Relaxed structures from a DFT study of CF2 adsorbed on bare β-Mo2N(001)

They can include metastable forms and reference structures, such as a clean host or a free molecule. Learned potentials proposed many of the starting structures, and made any amorphous part.

A slab (1 C, 2 F, 64 Mo and 32 N atoms), relaxed in r2SCAN+rVV10 with the first 48 atoms held:
99
Lattice="12.0144 0 0 0 12.0144 0 0 0 23" pbc="T T F"
Mo 3.004 0 5
Mo 9.011 0 5
Mo 0 3.004 5
Mo 6.007 3.004 5
Mo 3.004 6.007 5
Mo 9.011 6.007 5
Mo 0 9.011 5
Mo 6.007 9.011 5
N 4.505 1.502 5.111
N 10.513 1.502 5.111
N 1.502 4.505 5.111
N 7.509 4.505 5.111
N 4.505 7.509 5.111
N 10.513 7.509 5.111
N 1.502 10.513 5.111
N 7.509 10.513 5.111
Mo 0 0 5.221
Mo 6.007 0 5.221
Mo 3.004 3.004 5.221
Mo 9.011 3.004 5.221
Mo 0 6.007 5.221
Mo 6.007 6.007 5.221
Mo 3.004 9.011 5.221
Mo 9.011 9.011 5.221
Mo 1.502 1.502 6.975
Mo 7.509 1.502 6.975
Mo 4.505 4.505 6.975
Mo 10.513 4.505 6.975
Mo 1.502 7.509 6.975
Mo 7.509 7.509 6.975
Mo 4.505 10.513 6.975
Mo 10.513 10.513 6.975
N 3.004 0 7.085
N 9.011 0 7.085
N 0 3.004 7.085
N 6.007 3.004 7.085
N 3.004 6.007 7.085
N 9.011 6.007 7.085
N 0 9.011 7.085
N 6.007 9.011 7.085
Mo 4.505 1.502 7.196
Mo 10.513 1.502 7.196
Mo 1.502 4.505 7.196
Mo 7.509 4.505 7.196
Mo 4.505 7.509 7.196
Mo 10.513 7.509 7.196
Mo 1.502 10.513 7.196
Mo 7.509 10.513 7.196
N 10.521 4.497 9.04
Mo 0.039 0.036 9.122
N 7.502 1.506 9.063
Mo 2.982 2.956 9.086
Mo 8.984 3.026 9.14
N 4.466 4.486 9.066
Mo 11.991 6.028 9.139
N 1.506 7.524 9.062
N 7.514 7.507 9.087
N 4.519 10.51 9.054
N 10.54 10.553 9.075
Mo 0.029 2.962 9.23
Mo 5.993 6.001 9.185
Mo 3.027 8.986 9.166
Mo 9.021 9.03 9.182
Mo 3.019 12.008 9.211
Mo 6.051 11.991 9.165
Mo 6.027 3.033 9.279
Mo 9.022 6.001 9.288
Mo 3.071 6.086 9.271
Mo 6.023 8.989 9.29
Mo 11.979 8.983 9.283
Mo 8.981 11.991 9.295
Mo 10.515 1.498 10.908
Mo 1.442 4.413 10.946
Mo 4.478 1.487 10.991
Mo 7.458 1.508 11.05
Mo 4.575 4.532 11.048
Mo 7.506 4.491 10.954
Mo 10.563 4.464 11.044
Mo 1.481 7.536 11.045
Mo 4.511 7.527 10.98
Mo 10.519 7.499 10.96
Mo 7.487 10.501 10.976
Mo 1.505 10.576 10.992
Mo 4.382 10.608 11.032
Mo 1.382 1.613 11.132
Mo 7.52 7.5 11.065
Mo 10.481 10.44 11.058
N 3.073 3.057 11.17
N 11.923 12.004 11.24
N 8.999 3.007 11.284
N 11.999 6.03 11.292
N 2.991 8.975 11.342
N 6.04 11.986 11.345
N 2.865 0.149 11.371
N 6.039 6.032 11.379
N 8.991 8.979 11.38
C 0.786 3.22 12.555
F 11.378 3.503 12.989
F 1.384 3.015 13.757

A slab (1 C, 2 F, 64 Mo and 32 N atoms), relaxed in r2SCAN+rVV10 with the first 48 atoms held:
99
Lattice="12.0144 0 0 0 12.0144 0 0 0 23" pbc="T T F"
Mo 3.004 0 5
Mo 9.011 0 5
Mo 0 3.004 5
Mo 6.007 3.004 5
Mo 3.004 6.007 5
Mo 9.011 6.007 5
Mo 0 9.011 5
Mo 6.007 9.011 5
N 4.505 1.502 5.111
N 10.513 1.502 5.111
N 1.502 4.505 5.111
N 7.509 4.505 5.111
N 4.505 7.509 5.111
N 10.513 7.509 5.111
N 1.502 10.513 5.111
N 7.509 10.513 5.111
Mo 0 0 5.221
Mo 6.007 0 5.221
Mo 3.004 3.004 5.221
Mo 9.011 3.004 5.221
Mo 0 6.007 5.221
Mo 6.007 6.007 5.221
Mo 3.004 9.011 5.221
Mo 9.011 9.011 5.221
Mo 1.502 1.502 6.975
Mo 7.509 1.502 6.975
Mo 4.505 4.505 6.975
Mo 10.513 4.505 6.975
Mo 1.502 7.509 6.975
Mo 7.509 7.509 6.975
Mo 4.505 10.513 6.975
Mo 10.513 10.513 6.975
N 3.004 0 7.085
N 9.011 0 7.085
N 0 3.004 7.085
N 6.007 3.004 7.085
N 3.004 6.007 7.085
N 9.011 6.007 7.085
N 0 9.011 7.085
N 6.007 9.011 7.085
Mo 4.505 1.502 7.196
Mo 10.513 1.502 7.196
Mo 1.502 4.505 7.196
Mo 7.509 4.505 7.196
Mo 4.505 7.509 7.196
Mo 10.513 7.509 7.196
Mo 1.502 10.513 7.196
Mo 7.509 10.513 7.196
N 10.519 10.503 9.025
N 1.486 1.499 9.077
N 7.51 1.502 9.072
N 4.504 4.5 9.09
N 10.509 4.507 9.082
N 1.511 7.499 9.073
N 7.513 7.522 9.084
N 4.504 10.516 9.08
Mo 2.991 2.996 9.193
Mo 9.023 2.998 9.197
Mo 0.003 5.997 9.188
Mo 6.012 6.013 9.191
Mo 3.014 9.007 9.187
Mo 9.042 9.048 9.193
Mo 6.011 12.005 9.189
Mo 11.981 11.994 9.16
Mo 9.008 0.009 9.296
Mo 6.009 3.006 9.302
Mo 12.002 2.996 9.317
Mo 3.006 6.003 9.31
Mo 9.014 6.021 9.308
Mo 0.015 8.997 9.304
Mo 6.012 9.018 9.313
Mo 2.987 12.005 9.305
Mo 4.505 1.5 10.963
Mo 10.499 1.484 11.007
Mo 1.506 4.502 10.967
Mo 7.51 4.506 10.968
Mo 4.51 7.505 10.969
Mo 10.513 7.514 10.979
Mo 1.496 10.509 10.972
Mo 7.504 10.519 10.985
Mo 1.555 1.542 11.066
Mo 7.485 1.526 11.055
Mo 4.516 4.503 11.076
Mo 10.512 4.532 11.069
Mo 1.489 7.524 11.057
Mo 7.477 7.477 11.071
Mo 4.484 10.515 11.066
Mo 10.41 10.604 11.174
N 0.056 0.013 11.268
N 8.99 8.962 11.332
N 6.001 0.001 11.366
N 3.027 3.021 11.393
N 9.009 3.014 11.367
N 0.012 6.01 11.373
N 5.999 5.995 11.39
N 3.004 8.999 11.371
C 9.829 11.36 12.94
F 10.246 0.584 13.422
F 8.84 11.018 13.781

A slab (1 C, 2 F, 64 Mo and 32 N atoms), relaxed in r2SCAN+rVV10 with the first 48 atoms held:
99
Lattice="12.0144 0 0 0 12.0144 0 0 0 23" pbc="T T F"
Mo 3.004 0 5
Mo 9.011 0 5
Mo 0 3.004 5
Mo 6.007 3.004 5
Mo 3.004 6.007 5
Mo 9.011 6.007 5
Mo 0 9.011 5
Mo 6.007 9.011 5
N 4.505 1.502 5.111
N 10.513 1.502 5.111
N 1.502 4.505 5.111
N 7.509 4.505 5.111
N 4.505 7.509 5.111
N 10.513 7.509 5.111
N 1.502 10.513 5.111
N 7.509 10.513 5.111
Mo 0 0 5.221
Mo 6.007 0 5.221
Mo 3.004 3.004 5.221
Mo 9.011 3.004 5.221
Mo 0 6.007 5.221
Mo 6.007 6.007 5.221
Mo 3.004 9.011 5.221
Mo 9.011 9.011 5.221
Mo 1.502 1.502 6.975
Mo 7.509 1.502 6.975
Mo 4.505 4.505 6.975
Mo 10.513 4.505 6.975
Mo 1.502 7.509 6.975
Mo 7.509 7.509 6.975
Mo 4.505 10.513 6.975
Mo 10.513 10.513 6.975
N 3.004 0 7.085
N 9.011 0 7.085
N 0 3.004 7.085
N 6.007 3.004 7.085
N 3.004 6.007 7.085
N 9.011 6.007 7.085
N 0 9.011 7.085
N 6.007 9.011 7.085
Mo 4.505 1.502 7.196
Mo 10.513 1.502 7.196
Mo 1.502 4.505 7.196
Mo 7.509 4.505 7.196
Mo 4.505 7.509 7.196
Mo 10.513 7.509 7.196
Mo 1.502 10.513 7.196
Mo 7.509 10.513 7.196
Mo 0.027 0.03 9.065
N 7.516 1.513 9.08
Mo 2.97 2.972 9.072
N 4.477 4.478 9.068
N 10.512 4.521 9.066
Mo 11.984 6.035 9.129
N 1.501 7.509 9.06
N 7.495 7.528 9.087
N 4.479 10.541 9.07
N 10.537 10.542 9.072
Mo 2.988 0.022 9.234
Mo 0.031 2.932 9.177
Mo 9.002 3.05 9.189
Mo 5.994 5.996 9.185
Mo 3.007 8.995 9.169
Mo 9.014 9.037 9.186
Mo 6.03 12.001 9.166
Mo 6 3.003 9.299
Mo 9.007 6.027 9.286
Mo 3.063 6.067 9.267
Mo 6.009 9.017 9.292
Mo 12.009 9.005 9.294
Mo 8.989 11.996 9.297
Mo 4.435 1.496 10.909
Mo 10.559 1.519 10.922
Mo 1.523 10.59 10.899
Mo 1.355 1.633 10.97
Mo 1.452 4.482 11.017
Mo 7.538 4.514 10.963
Mo 1.557 7.539 11.047
Mo 4.515 7.531 10.955
Mo 10.525 7.493 10.965
Mo 4.504 10.53 11.047
Mo 7.499 10.522 10.965
Mo 7.467 1.472 11.06
Mo 10.595 4.293 11.059
Mo 4.519 4.577 11.05
Mo 7.524 7.494 11.065
Mo 10.466 10.445 11.054
N 3.05 2.998 11.188
N 12.003 11.993 11.185
N 8.947 2.957 11.35
N 11.991 6.079 11.251
N 6.016 6.03 11.376
N 3.015 9.042 11.353
N 8.972 9.001 11.383
N 5.981 12.008 11.361
N 0.132 3.145 12.116
C 0.871 3.877 13.023
F 1.687 3.139 13.838
F 0.139 4.676 13.863

A slab (1 C, 2 F, 64 Mo and 32 N atoms), relaxed in r2SCAN+rVV10 with the first 48 atoms held:
99
Lattice="12.0144 0 0 0 12.0144 0 0 0 23" pbc="T T F"
Mo 3.004 0 5
Mo 9.011 0 5
Mo 0 3.004 5
Mo 6.007 3.004 5
Mo 3.004 6.007 5
Mo 9.011 6.007 5
Mo 0 9.011 5
Mo 6.007 9.011 5
N 4.505 1.502 5.111
N 10.513 1.502 5.111
N 1.502 4.505 5.111
N 7.509 4.505 5.111
N 4.505 7.509 5.111
N 10.513 7.509 5.111
N 1.502 10.513 5.111
N 7.509 10.513 5.111
Mo 0 0 5.221
Mo 6.007 0 5.221
Mo 3.004 3.004 5.221
Mo 9.011 3.004 5.221
Mo 0 6.007 5.221
Mo 6.007 6.007 5.221
Mo 3.004 9.011 5.221
Mo 9.011 9.011 5.221
Mo 1.502 1.502 6.975
Mo 7.509 1.502 6.975
Mo 4.505 4.505 6.975
Mo 10.513 4.505 6.975
Mo 1.502 7.509 6.975
Mo 7.509 7.509 6.975
Mo 4.505 10.513 6.975
Mo 10.513 10.513 6.975
N 3.004 0 7.085
N 9.011 0 7.085
N 0 3.004 7.085
N 6.007 3.004 7.085
N 3.004 6.007 7.085
N 9.011 6.007 7.085
N 0 9.011 7.085
N 6.007 9.011 7.085
Mo 4.505 1.502 7.196
Mo 10.513 1.502 7.196
Mo 1.502 4.505 7.196
Mo 7.509 4.505 7.196
Mo 4.505 7.509 7.196
Mo 10.513 7.509 7.196
Mo 1.502 10.513 7.196
Mo 7.509 10.513 7.196
N 1.497 1.483 9.076
N 7.496 1.512 9.072
N 4.516 4.492 9.072
N 10.518 4.508 9.069
N 1.504 7.497 9.093
N 7.514 7.513 9.07
N 4.488 10.507 9.076
N 10.501 10.515 9.093
Mo 5.988 0.005 9.181
Mo 3.008 2.985 9.181
Mo 9.009 3.021 9.174
Mo 0.007 6.008 9.189
Mo 6.025 6.006 9.175
Mo 2.993 8.997 9.197
Mo 9.011 9.018 9.189
Mo 11.986 8.983 9.214
Mo 12 12.003 9.197
Mo 3.016 0.01 9.323
Mo 8.985 0.02 9.285
Mo 5.997 2.993 9.308
Mo 12.011 2.998 9.306
Mo 3.024 5.982 9.285
Mo 8.973 5.967 9.294
Mo 6.003 9.006 9.306
Mo 4.497 1.494 10.966
Mo 10.494 1.506 10.979
Mo 1.503 4.525 10.974
Mo 7.516 4.511 10.973
Mo 4.509 7.49 10.978
Mo 10.566 7.564 11.049
Mo 7.529 10.514 10.974
Mo 7.525 1.475 11.054
Mo 1.497 1.572 11.065
Mo 4.478 4.522 11.054
Mo 10.483 4.49 11.061
Mo 7.495 7.478 11.061
Mo 1.423 7.658 11.082
Mo 10.662 10.433 11.082
Mo 4.576 10.507 11.065
Mo 1.489 10.5 11.17
N 11.997 0.105 11.342
N 0.009 5.954 11.338
N 3.109 8.993 11.342
N 8.957 9.021 11.338
N 6.013 0.019 11.382
N 3.022 3.011 11.383
N 8.983 3.005 11.373
N 6.01 5.979 11.374
C 12 8.996 11.933
F 1.87 10.879 13.026
F 11.867 8.861 13.348

A slab (64 Mo and 32 N atoms), relaxed in r2SCAN+rVV10 with the first 48 atoms held:
96
Lattice="12.0144 0 0 0 12.0144 0 0 0 23" pbc="T T F"
Mo 3.004 0 5
Mo 9.011 0 5
Mo 0 3.004 5
Mo 6.007 3.004 5
Mo 3.004 6.007 5
Mo 9.011 6.007 5
Mo 0 9.011 5
Mo 6.007 9.011 5
N 4.505 1.502 5.111
N 10.513 1.502 5.111
N 1.502 4.505 5.111
N 7.509 4.505 5.111
N 4.505 7.509 5.111
N 10.513 7.509 5.111
N 1.502 10.513 5.111
N 7.509 10.513 5.111
Mo 0 0 5.221
Mo 6.007 0 5.221
Mo 3.004 3.004 5.221
Mo 9.011 3.004 5.221
Mo 0 6.007 5.221
Mo 6.007 6.007 5.221
Mo 3.004 9.011 5.221
Mo 9.011 9.011 5.221
Mo 1.502 1.502 6.975
Mo 7.509 1.502 6.975
Mo 4.505 4.505 6.975
Mo 10.513 4.505 6.975
Mo 1.502 7.509 6.975
Mo 7.509 7.509 6.975
Mo 4.505 10.513 6.975
Mo 10.513 10.513 6.975
N 3.004 0 7.085
N 9.011 0 7.085
N 0 3.004 7.085
N 6.007 3.004 7.085
N 3.004 6.007 7.085
N 9.011 6.007 7.085
N 0 9.011 7.085
N 6.007 9.011 7.085
Mo 4.505 1.502 7.196
Mo 10.513 1.502 7.196
Mo 1.502 4.505 7.196
Mo 7.509 4.505 7.196
Mo 4.505 7.509 7.196
Mo 10.513 7.509 7.196
Mo 1.502 10.513 7.196
Mo 7.509 10.513 7.196
Mo 0.045 0.034 9.08
N 7.499 1.499 9.069
Mo 2.97 2.959 9.08
N 4.468 4.474 9.073
N 10.528 4.49 9.061
N 1.505 7.519 9.069
N 7.521 7.498 9.086
N 4.524 10.494 9.059
N 10.544 10.55 9.073
Mo 2.95 0.052 9.223
Mo 0.037 2.967 9.244
Mo 8.985 3.025 9.158
Mo 5.99 5.99 9.188
Mo 11.992 6.033 9.158
Mo 3.037 8.982 9.175
Mo 9.028 9.028 9.188
Mo 6.037 11.981 9.175
Mo 6.033 3.04 9.283
Mo 3.019 6.03 9.295
Mo 9.01 6.008 9.292
Mo 6.025 8.992 9.286
Mo 11.978 8.986 9.283
Mo 8.988 12 9.295
Mo 10.527 1.516 10.909
Mo 1.488 4.491 10.909
Mo 1.488 1.516 10.985
Mo 4.469 1.497 10.986
Mo 7.518 4.5 10.962
Mo 10.533 4.486 11.038
Mo 4.508 7.545 10.98
Mo 10.518 7.5 10.962
Mo 1.506 10.55 10.987
Mo 7.473 10.509 10.98
Mo 4.424 10.595 11.038
Mo 7.494 1.53 11.054
Mo 4.563 4.545 11.055
Mo 1.474 7.524 11.054
Mo 7.502 7.516 11.064
Mo 10.472 10.455 11.055
N 11.952 0.017 11.196
N 2.987 3.066 11.196
N 6.053 0.012 11.34
N 9.014 3.015 11.342
N 12.003 6.004 11.343
N 2.992 8.966 11.34
N 2.937 0.066 11.421
N 6.035 6.026 11.378
N 8.992 8.983 11.378

A slab (1 C, 2 F, 64 Mo and 32 N atoms), relaxed in rev-vdW-DF2 with the first 48 atoms held:
99
Lattice="12.0456 0 0 0 12.0456 0 0 0 23.0598" pbc="T T F"
Mo 3.012 0 5.013
Mo 9.034 0 5.013
Mo 0 3.012 5.013
Mo 6.023 3.012 5.013
Mo 3.012 6.023 5.013
Mo 9.034 6.023 5.013
Mo 0 9.034 5.013
Mo 6.023 9.034 5.013
N 4.517 1.506 5.124
N 10.54 1.506 5.124
N 1.506 4.517 5.124
N 7.529 4.517 5.124
N 4.517 7.529 5.124
N 10.54 7.529 5.124
N 1.506 10.54 5.124
N 7.529 10.54 5.124
Mo 0 0 5.235
Mo 6.023 0 5.235
Mo 3.012 3.012 5.235
Mo 9.034 3.012 5.235
Mo 0 6.023 5.235
Mo 6.023 6.023 5.235
Mo 3.012 9.034 5.235
Mo 9.034 9.034 5.235
Mo 1.506 1.506 6.993
Mo 7.529 1.506 6.993
Mo 4.517 4.517 6.993
Mo 10.54 4.517 6.993
Mo 1.506 7.529 6.993
Mo 7.529 7.529 6.993
Mo 4.517 10.54 6.993
Mo 10.54 10.54 6.993
N 3.012 0 7.103
N 9.034 0 7.103
N 0 3.012 7.103
N 6.023 3.012 7.103
N 3.012 6.023 7.103
N 9.034 6.023 7.103
N 0 9.034 7.103
N 6.023 9.034 7.103
Mo 4.517 1.506 7.215
Mo 10.54 1.506 7.215
Mo 1.506 4.517 7.215
Mo 7.529 4.517 7.215
Mo 4.517 7.529 7.215
Mo 10.54 7.529 7.215
Mo 1.506 10.54 7.215
Mo 7.529 10.54 7.215
Mo 0.034 0.029 9.149
N 7.521 1.509 9.091
Mo 2.996 2.969 9.115
N 4.485 4.501 9.091
N 10.552 4.507 9.069
N 1.508 7.542 9.089
N 7.535 7.526 9.111
N 4.531 10.534 9.082
N 10.564 10.574 9.099
Mo 9.012 3.029 9.169
Mo 6.013 6.021 9.207
Mo 12.027 6.042 9.167
Mo 3.026 9.016 9.19
Mo 9.041 9.049 9.205
Mo 3.029 12.037 9.227
Mo 6.059 12.028 9.189
Mo 0.033 2.964 9.255
Mo 6.032 3.028 9.303
Mo 9.046 6.016 9.309
Mo 3.075 6.097 9.286
Mo 6.038 9.018 9.311
Mo 12.025 9.018 9.307
Mo 9.015 12.031 9.314
Mo 4.495 1.49 11.043
Mo 10.536 1.5 10.952
Mo 1.449 4.432 10.986
Mo 7.52 4.505 10.992
Mo 4.524 7.542 11.019
Mo 10.546 7.523 10.998
Mo 7.514 10.528 11.016
Mo 1.511 10.598 11.046
Mo 7.492 1.512 11.085
Mo 4.573 4.541 11.08
Mo 10.584 4.474 11.079
Mo 1.49 7.544 11.079
Mo 7.539 7.522 11.098
Mo 10.513 10.48 11.091
Mo 4.413 10.627 11.071
Mo 1.393 1.613 11.166
N 3.075 3.061 11.201
N 9.021 3.017 11.312
N 12.028 6.043 11.318
N 11.959 12.044 11.268
N 2.877 0.146 11.362
N 6.049 6.043 11.395
N 3.001 8.998 11.359
N 9.021 9.008 11.397
N 6.062 12.023 11.364
C 0.791 3.222 12.593
F 11.391 3.508 13.028
F 1.389 3.043 13.807

A slab (1 C, 2 F, 64 Mo and 32 N atoms), relaxed in vdW-DF2 with the first 48 atoms held:
99
Lattice="12.3616 0 0 0 12.3616 0 0 0 23.6647" pbc="T T F"
Mo 3.091 0 5.145
Mo 9.271 0 5.145
Mo 0 3.091 5.145
Mo 6.181 3.091 5.145
Mo 3.091 6.181 5.145
Mo 9.271 6.181 5.145
Mo 0 9.271 5.145
Mo 6.181 9.271 5.145
N 4.635 1.545 5.259
N 10.817 1.545 5.259
N 1.545 4.635 5.259
N 7.726 4.635 5.259
N 4.635 7.726 5.259
N 10.817 7.726 5.259
N 1.545 10.817 5.259
N 7.726 10.817 5.259
Mo 0 0 5.372
Mo 6.181 0 5.372
Mo 3.091 3.091 5.372
Mo 9.271 3.091 5.372
Mo 0 6.181 5.372
Mo 6.181 6.181 5.372
Mo 3.091 9.271 5.372
Mo 9.271 9.271 5.372
Mo 1.545 1.545 7.177
Mo 7.726 1.545 7.177
Mo 4.635 4.635 7.177
Mo 10.817 4.635 7.177
Mo 1.545 7.726 7.177
Mo 7.726 7.726 7.177
Mo 4.635 10.817 7.177
Mo 10.817 10.817 7.177
N 3.091 0 7.29
N 9.271 0 7.29
N 0 3.091 7.29
N 6.181 3.091 7.29
N 3.091 6.181 7.29
N 9.271 6.181 7.29
N 0 9.271 7.29
N 6.181 9.271 7.29
Mo 4.635 1.545 7.404
Mo 10.817 1.545 7.404
Mo 1.545 4.635 7.404
Mo 7.726 4.635 7.404
Mo 4.635 7.726 7.404
Mo 10.817 7.726 7.404
Mo 1.545 10.817 7.404
Mo 7.726 10.817 7.404
N 7.727 1.543 9.326
Mo 9.255 3.089 9.298
N 4.586 4.604 9.346
N 7.732 7.724 9.349
N 4.665 10.81 9.334
N 10.853 10.859 9.344
Mo 0.048 0.059 9.371
Mo 3.031 3.031 9.35
N 10.819 4.614 9.37
N 1.542 7.719 9.352
Mo 3.131 9.247 9.429
Mo 6.224 12.346 9.446
Mo 3.057 0.021 9.482
Mo 0.032 3.043 9.451
Mo 6.151 6.174 9.451
Mo 12.305 6.167 9.484
Mo 9.292 9.293 9.453
Mo 6.213 3.129 9.576
Mo 9.268 6.206 9.607
Mo 3.174 6.274 9.572
Mo 6.191 9.244 9.588
Mo 12.323 9.237 9.582
Mo 9.178 12.28 9.565
Mo 4.603 1.542 11.327
Mo 10.909 1.679 11.318
Mo 1.487 4.531 11.337
Mo 7.756 4.6 11.266
Mo 4.623 7.742 11.322
Mo 10.812 7.765 11.305
Mo 7.705 10.811 11.322
Mo 1.556 10.852 11.331
Mo 7.622 1.487 11.38
Mo 1.469 1.601 11.403
N 9.235 3.092 11.429
Mo 4.739 4.676 11.385
Mo 7.725 7.703 11.385
Mo 1.548 7.775 11.389
Mo 10.746 10.79 11.385
Mo 4.502 10.915 11.369
N 3.13 3.162 11.483
Mo 11.039 4.666 11.525
N 12.281 12.333 11.507
N 2.973 0.117 11.712
N 6.221 6.209 11.709
N 0.063 6.312 11.684
N 3.101 9.236 11.671
N 9.229 9.244 11.708
N 6.189 12.315 11.694
C 0.051 3.055 12.248
F 10.388 5.02 13.363
F 0.156 2.905 13.723

A slab (1 C, 2 F, 64 Mo and 32 N atoms), relaxed in rev-vdW-DF2 with the first 48 atoms held:
99
Lattice="12.0456 0 0 0 12.0456 0 0 0 23.0598" pbc="T T F"
Mo 3.012 0 5.013
Mo 9.034 0 5.013
Mo 0 3.012 5.013
Mo 6.023 3.012 5.013
Mo 3.012 6.023 5.013
Mo 9.034 6.023 5.013
Mo 0 9.034 5.013
Mo 6.023 9.034 5.013
N 4.517 1.506 5.124
N 10.54 1.506 5.124
N 1.506 4.517 5.124
N 7.529 4.517 5.124
N 4.517 7.529 5.124
N 10.54 7.529 5.124
N 1.506 10.54 5.124
N 7.529 10.54 5.124
Mo 0 0 5.235
Mo 6.023 0 5.235
Mo 3.012 3.012 5.235
Mo 9.034 3.012 5.235
Mo 0 6.023 5.235
Mo 6.023 6.023 5.235
Mo 3.012 9.034 5.235
Mo 9.034 9.034 5.235
Mo 1.506 1.506 6.993
Mo 7.529 1.506 6.993
Mo 4.517 4.517 6.993
Mo 10.54 4.517 6.993
Mo 1.506 7.529 6.993
Mo 7.529 7.529 6.993
Mo 4.517 10.54 6.993
Mo 10.54 10.54 6.993
N 3.012 0 7.103
N 9.034 0 7.103
N 0 3.012 7.103
N 6.023 3.012 7.103
N 3.012 6.023 7.103
N 9.034 6.023 7.103
N 0 9.034 7.103
N 6.023 9.034 7.103
Mo 4.517 1.506 7.215
Mo 10.54 1.506 7.215
Mo 1.506 4.517 7.215
Mo 7.529 4.517 7.215
Mo 4.517 7.529 7.215
Mo 10.54 7.529 7.215
Mo 1.506 10.54 7.215
Mo 7.529 10.54 7.215
N 1.512 1.51 9.1
N 7.537 1.497 9.059
N 4.527 4.508 9.123
N 10.55 4.523 9.092
N 1.498 7.536 9.127
N 7.524 7.522 9.1
N 4.511 10.53 9.092
N 10.525 10.555 9.101
Mo 6.033 -0.001 9.168
Mo 12.041 0.011 9.203
Mo 3.028 3.015 9.22
Mo 9.035 3.001 9.168
Mo 0.006 6.032 9.22
Mo 6.02 6.007 9.22
Mo 3.001 9.03 9.22
Mo 9.022 9.039 9.203
Mo 3.016 0.005 9.325
Mo 9.018 0.016 9.344
Mo 6.059 2.976 9.324
Mo 12.006 2.968 9.304
Mo 3.013 6.021 9.255
Mo 9.029 6.017 9.324
Mo 6.066 9.075 9.303
Mo 12.024 9.057 9.308
Mo 4.498 1.481 11.008
Mo 10.565 1.536 11.004
Mo 7.553 4.537 11.009
Mo 10.546 7.547 11.012
Mo 1.488 10.535 11.013
Mo 7.499 10.515 11.005
Mo 1.482 1.494 11.095
Mo 10.558 4.529 11.086
Mo 1.585 4.583 11.093
Mo 4.415 4.619 11.126
Mo 1.613 7.421 11.133
Mo 4.451 7.45 11.093
Mo 7.54 7.553 11.095
Mo 4.506 10.522 11.086
Mo 10.559 10.522 11.091
Mo 7.506 1.527 11.188
N 9.056 3.014 11.303
N 6.019 12.023 11.304
N 12.026 0.001 11.393
N 3.015 2.946 11.374
N 6.087 6.019 11.374
N 11.994 6.036 11.381
N 2.999 9.086 11.381
N 9.034 9.053 11.393
C 3.016 6.019 12.02
F 7.448 1.589 13.108
F 3.012 6.022 13.463

A slab (1 C, 2 F, 64 Mo and 32 N atoms), relaxed in vdW-DF2 with the first 48 atoms held:
99
Lattice="12.3616 0 0 0 12.3616 0 0 0 23.6647" pbc="T T F"
Mo 3.091 0 5.145
Mo 9.271 0 5.145
Mo 0 3.091 5.145
Mo 6.181 3.091 5.145
Mo 3.091 6.181 5.145
Mo 9.271 6.181 5.145
Mo 0 9.271 5.145
Mo 6.181 9.271 5.145
N 4.635 1.545 5.259
N 10.817 1.545 5.259
N 1.545 4.635 5.259
N 7.726 4.635 5.259
N 4.635 7.726 5.259
N 10.817 7.726 5.259
N 1.545 10.817 5.259
N 7.726 10.817 5.259
Mo 0 0 5.372
Mo 6.181 0 5.372
Mo 3.091 3.091 5.372
Mo 9.271 3.091 5.372
Mo 0 6.181 5.372
Mo 6.181 6.181 5.372
Mo 3.091 9.271 5.372
Mo 9.271 9.271 5.372
Mo 1.545 1.545 7.177
Mo 7.726 1.545 7.177
Mo 4.635 4.635 7.177
Mo 10.817 4.635 7.177
Mo 1.545 7.726 7.177
Mo 7.726 7.726 7.177
Mo 4.635 10.817 7.177
Mo 10.817 10.817 7.177
N 3.091 0 7.29
N 9.271 0 7.29
N 0 3.091 7.29
N 6.181 3.091 7.29
N 3.091 6.181 7.29
N 9.271 6.181 7.29
N 0 9.271 7.29
N 6.181 9.271 7.29
Mo 4.635 1.545 7.404
Mo 10.817 1.545 7.404
Mo 1.545 4.635 7.404
Mo 7.726 4.635 7.404
Mo 4.635 7.726 7.404
Mo 10.817 7.726 7.404
Mo 1.545 10.817 7.404
Mo 7.726 10.817 7.404
N 7.736 1.535 9.301
N 10.829 4.642 9.342
N 4.629 10.804 9.342
Mo 6.194 0 9.409
N 1.554 1.553 9.351
Mo 9.272 3.077 9.409
N 4.649 4.622 9.374
N 1.533 7.738 9.385
N 7.718 7.717 9.351
N 10.798 10.835 9.356
Mo 12.356 0.015 9.454
Mo 3.116 3.096 9.473
Mo 0.008 6.193 9.474
Mo 3.091 6.179 9.513
Mo 6.175 6.156 9.473
Mo 3.077 9.264 9.474
Mo 9.256 9.277 9.454
Mo 3.097 0.006 9.611
Mo 9.251 0.02 9.638
Mo 6.224 3.048 9.618
Mo 12.305 3.028 9.586
Mo 9.264 6.173 9.61
Mo 6.243 9.329 9.585
Mo 12.335 9.299 9.597
Mo 4.605 1.514 11.318
Mo 10.845 1.588 11.314
Mo 7.758 4.667 11.319
Mo 10.827 7.746 11.321
Mo 1.525 10.807 11.322
Mo 7.684 10.789 11.315
Mo 1.504 1.522 11.401
Mo 10.843 4.649 11.389
Mo 1.635 4.704 11.405
Mo 4.516 4.756 11.433
Mo 1.673 7.598 11.444
Mo 4.568 7.637 11.405
Mo 7.749 7.768 11.401
Mo 4.622 10.79 11.389
Mo 10.841 10.793 11.4
Mo 7.695 1.576 11.495
N 9.298 3.095 11.594
N 6.176 12.334 11.595
N 3.089 3.008 11.671
N 6.263 6.183 11.671
N 12.301 6.195 11.687
N 3.076 9.332 11.687
N 9.275 9.299 11.706
N 12.333 12.358 11.707
C 3.096 6.175 12.348
F 7.632 1.641 13.451
F 3.093 6.178 13.831
